Relaxed structures from a DFT study of HCO adsorbed on Ru(0001) precovered with 1.9 (EtCp) per nm²

They can include metastable forms and reference structures, such as a clean host or a free molecule. Learned potentials proposed many of the starting structures, and made any amorphous part.

A slab (C22H28ORu100), relaxed in rev-vdW-DF2 with the first 50 atoms held:
151
Lattice="13.5531 0 0 -6.7765 11.7373 0 0 0 25" pbc="T T F"
Ru 0 1.565 6
Ru 2.711 1.565 6
Ru 5.421 1.565 6
Ru 8.132 1.565 6
Ru 10.842 1.565 6
Ru -1.355 3.912 6
Ru 1.355 3.912 6
Ru 4.066 3.912 6
Ru 6.777 3.912 6
Ru 9.487 3.912 6
Ru -2.711 6.26 6
Ru 0 6.26 6
Ru 2.711 6.26 6
Ru 5.421 6.26 6
Ru 8.132 6.26 6
Ru -4.066 8.607 6
Ru -1.355 8.607 6
Ru 1.355 8.607 6
Ru 4.066 8.607 6
Ru 6.776 8.607 6
Ru -5.421 10.955 6
Ru -2.711 10.955 6
Ru 0 10.955 6
Ru 2.711 10.955 6
Ru 5.421 10.955 6
Ru 1.355 0.782 8.138
Ru 4.066 0.782 8.138
Ru 6.777 0.782 8.138
Ru 9.487 0.782 8.138
Ru 12.198 0.782 8.138
Ru 0 3.13 8.138
Ru 2.711 3.13 8.138
Ru 5.421 3.13 8.138
Ru 8.132 3.13 8.138
Ru 10.843 3.13 8.138
Ru -1.355 5.477 8.138
Ru 1.355 5.477 8.138
Ru 4.066 5.477 8.138
Ru 6.777 5.477 8.138
Ru 9.487 5.477 8.138
Ru -2.711 7.825 8.138
Ru 0 7.825 8.138
Ru 2.711 7.825 8.138
Ru 5.421 7.825 8.138
Ru 8.132 7.825 8.138
Ru -4.066 10.172 8.138
Ru -1.355 10.172 8.138
Ru 1.355 10.172 8.138
Ru 4.066 10.172 8.138
Ru 6.777 10.172 8.138
Ru -1.359 3.906 10.244
Ru 0.004 1.559 10.264
Ru 2.702 1.56 10.285
Ru 5.418 1.565 10.286
Ru 8.124 1.556 10.28
Ru 10.84 1.568 10.279
Ru 1.346 3.912 10.258
Ru 4.069 3.918 10.286
Ru 6.775 3.922 10.267
Ru 9.485 3.918 10.289
Ru -2.703 6.258 10.284
Ru -0.001 6.253 10.256
Ru 2.701 6.264 10.272
Ru 5.426 6.255 10.261
Ru 8.133 6.256 10.273
Ru -4.065 8.616 10.294
Ru -1.362 8.607 10.275
Ru 1.354 8.618 10.289
Ru 4.059 8.608 10.263
Ru 6.78 8.598 10.288
Ru -5.42 10.961 10.277
Ru -2.724 10.961 10.255
Ru 0.001 10.951 10.258
Ru 2.716 10.956 10.256
Ru 5.424 10.954 10.267
Ru 4.042 0.801 12.333
Ru 9.509 0.783 12.325
Ru 2.736 3.128 12.315
Ru 5.413 3.115 12.319
Ru 8.151 3.134 12.325
Ru 10.799 3.146 12.329
Ru 9.48 5.435 12.328
Ru 1.34 5.48 12.326
Ru 0.042 7.798 12.309
Ru 2.687 7.826 12.332
Ru 5.423 7.843 12.344
Ru 8.153 7.838 12.333
Ru -4.075 10.171 12.333
Ru 4.061 10.173 12.316
Ru 6.789 10.159 12.317
Ru 6.784 0.796 12.355
Ru 12.196 0.753 12.354
Ru 0.004 3.148 12.37
Ru -1.37 5.513 12.434
Ru 4.053 5.469 12.376
Ru -2.717 7.83 12.369
Ru -1.358 10.172 12.376
Ru 1.375 10.169 12.429
Ru 1.355 0.787 12.468
Ru 6.775 5.467 12.455
C -1.742 6.209 14.24
C -0.993 2.36 14.417
C 4.204 6.744 14.417
O -2.39 7.291 14.442
C -1.126 11.465 14.428
C 6.89 0.507 14.483
C 12.583 0.899 14.467
C 0.359 2.861 14.501
C 4.522 5.338 14.508
C 5.442 7.521 14.467
C 0.635 9.921 14.531
C -0.837 10.053 14.495
C 1.201 11.245 14.5
C 0.448 0.491 14.604
C 1.248 1.682 14.585
C 5.995 5.239 14.587
C 6.548 6.558 14.603
H 8.454 7.63 14.612
H -3.994 10.485 14.644
H 4.695 0.161 14.745
H 11.681 2.946 14.709
H 3.234 7.159 14.716
H 7.081 10.088 14.784
H 9.019 5.163 14.939
H 2.192 11.483 14.893
H 11.805 0.35 15.007
H 2.252 1.745 15.007
H 7.826 2.368 15.033
H 0.615 3.817 14.961
H 6.499 4.384 15.031
H 3.862 4.606 14.978
H 5.473 8.481 14.99
H 1.132 9.063 14.985
H -1.504 9.32 14.954
H 6.054 2.356 15.12
H -1.409 5.681 15.169
C 6.955 1.753 15.337
C 7.838 6.967 15.273
C -6.014 10.942 15.333
C -4.549 10.638 15.597
C 8.703 5.818 15.774
H 7.562 7.622 16.123
H -4.053 11.458 16.139
H -4.434 9.717 16.187
H 9.607 6.202 16.262
H 6.998 10.985 16.301
H 8.151 5.195 16.495
C 7.026 1.445 16.839
H 7.935 0.875 17.085
H 6.158 0.848 17.16
H 7.039 2.373 17.431

A slab (C22H28ORu100), relaxed in rev-vdW-DF2 with the first 50 atoms held:
151
Lattice="13.5531 0 0 -6.7765 11.7373 0 0 0 25" pbc="T T F"
Ru 0 1.565 6
Ru 2.711 1.565 6
Ru 5.421 1.565 6
Ru 8.132 1.565 6
Ru 10.842 1.565 6
Ru -1.355 3.912 6
Ru 1.355 3.912 6
Ru 4.066 3.912 6
Ru 6.777 3.912 6
Ru 9.487 3.912 6
Ru -2.711 6.26 6
Ru 0 6.26 6
Ru 2.711 6.26 6
Ru 5.421 6.26 6
Ru 8.132 6.26 6
Ru -4.066 8.607 6
Ru -1.355 8.607 6
Ru 1.355 8.607 6
Ru 4.066 8.607 6
Ru 6.776 8.607 6
Ru -5.421 10.955 6
Ru -2.711 10.955 6
Ru 0 10.955 6
Ru 2.711 10.955 6
Ru 5.421 10.955 6
Ru 1.355 0.782 8.138
Ru 4.066 0.782 8.138
Ru 6.777 0.782 8.138
Ru 9.487 0.782 8.138
Ru 12.198 0.782 8.138
Ru 0 3.13 8.138
Ru 2.711 3.13 8.138
Ru 5.421 3.13 8.138
Ru 8.132 3.13 8.138
Ru 10.843 3.13 8.138
Ru -1.355 5.477 8.138
Ru 1.355 5.477 8.138
Ru 4.066 5.477 8.138
Ru 6.777 5.477 8.138
Ru 9.487 5.477 8.138
Ru -2.711 7.825 8.138
Ru 0 7.825 8.138
Ru 2.711 7.825 8.138
Ru 5.421 7.825 8.138
Ru 8.132 7.825 8.138
Ru -4.066 10.172 8.138
Ru -1.355 10.172 8.138
Ru 1.355 10.172 8.138
Ru 4.066 10.172 8.138
Ru 6.777 10.172 8.138
Ru 0.002 1.563 10.279
Ru 2.705 1.564 10.252
Ru 5.419 1.572 10.284
Ru 8.136 1.568 10.275
Ru 10.85 1.567 10.268
Ru -1.355 3.909 10.291
Ru 1.357 3.912 10.27
Ru 4.072 3.919 10.251
Ru 6.78 3.919 10.284
Ru 9.493 3.909 10.251
Ru -2.713 6.255 10.273
Ru 0.001 6.255 10.282
Ru 2.715 6.258 10.277
Ru 5.415 6.268 10.271
Ru 8.131 6.267 10.261
Ru -4.076 8.6 10.288
Ru -1.355 8.603 10.283
Ru 1.363 8.607 10.26
Ru 4.061 8.608 10.279
Ru 6.77 8.609 10.259
Ru -5.423 10.951 10.264
Ru -2.716 10.961 10.281
Ru 0.006 10.955 10.266
Ru 2.71 10.956 10.259
Ru 5.416 10.95 10.271
Ru 4.069 0.771 12.349
Ru 6.777 0.811 12.316
Ru 12.212 0.761 12.308
Ru 5.442 3.142 12.33
Ru 8.139 3.11 12.318
Ru 1.392 5.509 12.327
Ru 4.036 5.5 12.326
Ru 2.724 7.772 12.336
Ru 5.408 7.829 12.327
Ru -2.676 7.856 12.338
Ru -4.077 10.149 12.321
Ru -1.363 10.161 12.322
Ru 6.777 10.179 12.318
Ru 1.354 0.771 12.438
Ru 9.501 0.791 12.428
Ru 0.005 3.123 12.382
Ru 2.708 3.148 12.375
Ru 10.822 3.122 12.383
Ru -1.336 5.482 12.417
Ru 6.759 5.465 12.362
Ru 9.461 5.477 12.405
Ru -0.001 7.811 12.35
Ru 8.141 7.83 12.401
Ru 1.331 10.181 12.352
Ru 4.08 10.174 12.396
H -1.312 7.067 13.47
C -1.363 3.901 13.782
C 3.726 2.304 14.422
C 7.055 6.767 14.432
C 2.809 9.762 14.446
C 8.753 0.216 14.523
C 10.186 0.289 14.536
C 2.323 0.435 14.51
C 3.747 0.838 14.478
C 1.488 1.603 14.548
C 2.365 2.791 14.502
C 8.579 4.988 14.518
C 7.145 5.318 14.48
C 9.329 6.206 14.528
C 8.392 7.359 14.518
C 1.573 10.535 14.469
C 3.958 10.647 14.532
H 4.59 2.901 14.74
H 6.158 7.299 14.767
H 2.85 8.715 14.767
H 8.107 1 14.922
H 8.968 4.039 14.892
H -3.218 6.279 14.944
H -4.76 11.208 14.916
H 10.741 1.13 14.961
H 0.497 1.634 15.002
H 2.094 3.733 14.981
O -1.401 3.807 14.989
H 6.39 4.702 14.972
H 0.682 10.167 14.985
H -1.958 10.784 15.002
H 6.029 10.922 15.032
H 5.773 0.533 15.095
H -3.907 8.961 15.194
H 5.455 9.259 15.171
H 7.913 9.329 15.206
C 4.776 0.11 15.316
C -4.903 8.541 15.429
C 5.172 10.305 15.367
C 4.49 0.197 16.822
C 8.576 8.164 16.916
C 4.935 10.51 16.87
H -3.259 11.481 17.067
H 4.689 11.558 17.095
H 4.466 1.244 17.159
H -4.236 7.39 17.167
H 7.58 7.774 17.175
H 4.102 9.883 17.225
H 5.833 10.242 17.446
H -1.512 11.407 17.399
H -4.779 9.041 17.552

A slab (C22H28ORu100), relaxed in rev-vdW-DF2 with the first 50 atoms held:
151
Lattice="13.5531 0 0 -6.7765 11.7373 0 0 0 25" pbc="T T F"
Ru 0 1.565 6
Ru 2.711 1.565 6
Ru 5.421 1.565 6
Ru 8.132 1.565 6
Ru 10.842 1.565 6
Ru -1.355 3.912 6
Ru 1.355 3.912 6
Ru 4.066 3.912 6
Ru 6.777 3.912 6
Ru 9.487 3.912 6
Ru -2.711 6.26 6
Ru 0 6.26 6
Ru 2.711 6.26 6
Ru 5.421 6.26 6
Ru 8.132 6.26 6
Ru -4.066 8.607 6
Ru -1.355 8.607 6
Ru 1.355 8.607 6
Ru 4.066 8.607 6
Ru 6.776 8.607 6
Ru -5.421 10.955 6
Ru -2.711 10.955 6
Ru 0 10.955 6
Ru 2.711 10.955 6
Ru 5.421 10.955 6
Ru 1.355 0.782 8.138
Ru 4.066 0.782 8.138
Ru 6.777 0.782 8.138
Ru 9.487 0.782 8.138
Ru 12.198 0.782 8.138
Ru 0 3.13 8.138
Ru 2.711 3.13 8.138
Ru 5.421 3.13 8.138
Ru 8.132 3.13 8.138
Ru 10.843 3.13 8.138
Ru -1.355 5.477 8.138
Ru 1.355 5.477 8.138
Ru 4.066 5.477 8.138
Ru 6.777 5.477 8.138
Ru 9.487 5.477 8.138
Ru -2.711 7.825 8.138
Ru 0 7.825 8.138
Ru 2.711 7.825 8.138
Ru 5.421 7.825 8.138
Ru 8.132 7.825 8.138
Ru -4.066 10.172 8.138
Ru -1.355 10.172 8.138
Ru 1.355 10.172 8.138
Ru 4.066 10.172 8.138
Ru 6.777 10.172 8.138
Ru -1.354 8.603 10.239
Ru -0.01 1.568 10.281
Ru 2.712 1.57 10.272
Ru 5.42 1.564 10.277
Ru 8.13 1.572 10.262
Ru 10.849 1.571 10.254
Ru -1.361 3.91 10.285
Ru 1.349 3.918 10.264
Ru 4.073 3.916 10.254
Ru 6.773 3.909 10.269
Ru 9.483 3.91 10.273
Ru -2.713 6.255 10.269
Ru -0.002 6.258 10.292
Ru 2.711 6.262 10.274
Ru 5.416 6.253 10.277
Ru 8.126 6.265 10.283
Ru -4.067 8.607 10.253
Ru 1.359 8.612 10.263
Ru 4.067 8.601 10.257
Ru 6.772 8.609 10.272
Ru 5.411 10.95 10.273
Ru -5.423 10.953 10.286
Ru -2.716 10.952 10.287
Ru 0.005 10.952 10.283
Ru 2.716 10.958 10.255
Ru 1.323 0.79 12.32
Ru 4.073 0.776 12.316
Ru 6.79 0.819 12.309
Ru 12.219 0.774 12.313
Ru 8.145 3.14 12.327
Ru 1.362 5.514 12.347
Ru 6.809 5.487 12.318
Ru 9.455 5.475 12.335
Ru 0.013 7.817 12.348
Ru 2.732 7.821 12.326
Ru 5.457 7.818 12.322
Ru 8.095 7.825 12.327
Ru 1.362 10.188 12.346
Ru 6.772 10.179 12.322
Ru 9.499 0.795 12.425
Ru 0.011 3.094 12.392
Ru 2.69 3.124 12.35
Ru 5.432 3.128 12.435
Ru 10.794 3.125 12.39
Ru -1.356 5.482 12.425
Ru 4.08 5.49 12.383
Ru -2.718 7.812 12.35
Ru -4.086 10.188 12.432
Ru -1.351 10.184 12.385
Ru 4.087 10.157 12.396
H -0.005 6.315 13.454
C -1.405 3.861 13.775
C 3.035 4.59 14.444
C -1.566 9.039 14.405
C 2.927 9.75 14.442
C 8.87 0.207 14.514
C 10.306 0.275 14.52
C 4.429 2.715 14.495
C 3.006 3.129 14.487
C 5.271 3.882 14.544
C 4.397 5.072 14.51
H 9.603 5.482 14.545
C -2.784 8.206 14.48
C -3.904 9.178 14.479
C -1.908 10.441 14.486
C -3.386 10.523 14.515
C 1.685 10.524 14.455
C 4.075 10.631 14.527
H 2.172 5.187 14.762
H -0.611 8.635 14.757
H 2.967 8.706 14.776
H 8.234 0.984 14.941
H 10.863 1.119 14.936
H 4.74 1.746 14.893
H -4.886 8.916 14.881
H 1.819 1.383 14.954
O -1.389 3.811 14.985
H 6.264 3.897 14.994
H 4.67 6.008 15.001
H 0.824 10.169 15.027
H 6.175 10.856 14.954
H -1.272 11.178 14.982
H -3.917 11.348 14.991
H 5.553 9.211 15.144
H 0.994 2.916 15.188
C 1.967 2.417 15.327
C 5.308 10.272 15.326
H -1.842 6.486 15.355
C 9.594 6.118 15.463
H 8.626 6.641 15.491
C -2.77 7.065 15.485
H 9.64 5.41 16.304
H -2.71 7.526 16.493
C 2.325 2.389 16.819
C 5.125 10.525 16.83
H 3.263 1.842 17
H 4.928 11.588 17.033
H 2.45 3.41 17.21
H 4.28 9.942 17.226
H 1.528 1.899 17.399
H 6.03 10.236 17.386

A slab (C22H28ORu100), relaxed in rev-vdW-DF2 with the first 50 atoms held:
151
Lattice="13.5531 0 0 -6.7765 11.7373 0 0 0 25" pbc="T T F"
Ru 0 1.565 6
Ru 2.711 1.565 6
Ru 5.421 1.565 6
Ru 8.132 1.565 6
Ru 10.842 1.565 6
Ru -1.355 3.912 6
Ru 1.355 3.912 6
Ru 4.066 3.912 6
Ru 6.777 3.912 6
Ru 9.487 3.912 6
Ru -2.711 6.26 6
Ru 0 6.26 6
Ru 2.711 6.26 6
Ru 5.421 6.26 6
Ru 8.132 6.26 6
Ru -4.066 8.607 6
Ru -1.355 8.607 6
Ru 1.355 8.607 6
Ru 4.066 8.607 6
Ru 6.776 8.607 6
Ru -5.421 10.955 6
Ru -2.711 10.955 6
Ru 0 10.955 6
Ru 2.711 10.955 6
Ru 5.421 10.955 6
Ru 1.355 0.782 8.138
Ru 4.066 0.782 8.138
Ru 6.777 0.782 8.138
Ru 9.487 0.782 8.138
Ru 12.198 0.782 8.138
Ru 0 3.13 8.138
Ru 2.711 3.13 8.138
Ru 5.421 3.13 8.138
Ru 8.132 3.13 8.138
Ru 10.843 3.13 8.138
Ru -1.355 5.477 8.138
Ru 1.355 5.477 8.138
Ru 4.066 5.477 8.138
Ru 6.777 5.477 8.138
Ru 9.487 5.477 8.138
Ru -2.711 7.825 8.138
Ru 0 7.825 8.138
Ru 2.711 7.825 8.138
Ru 5.421 7.825 8.138
Ru 8.132 7.825 8.138
Ru -4.066 10.172 8.138
Ru -1.355 10.172 8.138
Ru 1.355 10.172 8.138
Ru 4.066 10.172 8.138
Ru 6.777 10.172 8.138
Ru 5.423 1.561 10.248
Ru 0.009 6.261 10.247
Ru 0.003 1.565 10.251
Ru 2.711 1.568 10.268
Ru 8.124 1.563 10.266
Ru 10.841 1.568 10.284
Ru -1.355 3.912 10.267
Ru 1.353 3.914 10.279
Ru 4.072 3.915 10.293
Ru 6.773 3.904 10.264
Ru 9.484 3.916 10.286
Ru -2.712 6.262 10.26
Ru 2.708 6.281 10.275
Ru 5.414 6.255 10.278
Ru 8.135 6.259 10.279
Ru -4.067 8.609 10.272
Ru -1.359 8.601 10.275
Ru 1.352 8.612 10.263
Ru 4.063 8.614 10.254
Ru 6.78 8.611 10.286
Ru -5.423 10.961 10.26
Ru -2.714 10.954 10.282
Ru -0.004 10.953 10.276
Ru 2.712 10.953 10.282
Ru 5.424 10.96 10.271
Ru 4.069 0.757 12.322
Ru 9.49 0.776 12.319
Ru 0.009 3.145 12.322
Ru 2.68 3.133 12.322
Ru 10.849 3.14 12.315
Ru 1.347 5.454 12.316
Ru 6.801 5.498 12.32
Ru 9.472 5.498 12.324
Ru 5.457 7.819 12.314
Ru 8.115 7.804 12.318
Ru -4.055 10.186 12.319
Ru -1.375 10.183 12.322
Ru 1.393 10.168 12.323
Ru 4.049 10.175 12.32
Ru 1.37 0.792 12.373
Ru 6.783 0.765 12.378
Ru 12.18 0.789 12.42
Ru 5.415 3.139 12.382
Ru 8.15 3.143 12.435
Ru -1.351 5.463 12.366
Ru 4.046 5.482 12.359
Ru -2.735 7.841 12.446
Ru 0.01 7.842 12.385
Ru 6.775 10.147 12.419
Ru 2.757 7.828 12.464
C 3.258 7.155 14.248
C 5.655 1.988 14.398
O 3.806 6.014 14.435
C -0.211 6.724 14.397
C 12.208 0.086 14.508
C 1.022 0.476 14.494
C -0.319 1.101 14.464
C 6.907 1.208 14.497
C 7.984 2.229 14.506
C 5.936 3.406 14.477
C 7.405 3.546 14.517
C -1.434 5.899 14.486
C -2.55 6.88 14.503
C -0.544 8.128 14.481
C -2.021 8.219 14.528
C 6.11 10.509 14.507
C -6.023 10.752 14.459
H 2.701 2.843 14.631
H 10.883 3.276 14.603
H 1.74 10.558 14.706
H 4.715 1.557 14.75
H -0.479 2.114 14.837
H 0.742 6.323 14.761
H 8.969 2.016 14.925
H 5.262 4.13 14.939
H -3.531 6.628 14.914
H -5.291 10.041 14.855
H 11.237 0.238 14.983
H 7.893 4.42 14.951
H 0.104 8.86 14.963
H -2.541 9.064 14.982
H 5.666 9.618 14.954
H 3.038 7.727 15.185
H 2.998 0.398 15.303
H -0.451 4.211 15.335
H -0.687 11.121 15.269
C 6.914 0.077 15.516
C 2.056 0.94 15.509
C -1.381 4.78 15.513
C 2.318 2.438 15.595
C 10.984 3.835 15.562
H 10.036 4.369 15.726
C 1.444 11.046 15.659
H 1.409 3.006 15.839
H 2.277 11.706 15.947
H 3.073 2.667 16.363
H 11.1 3.091 16.366
H 1.361 10.264 16.431
H 6.66 0.519 16.502
H 1.719 0.591 16.508
H -1.264 5.25 16.512
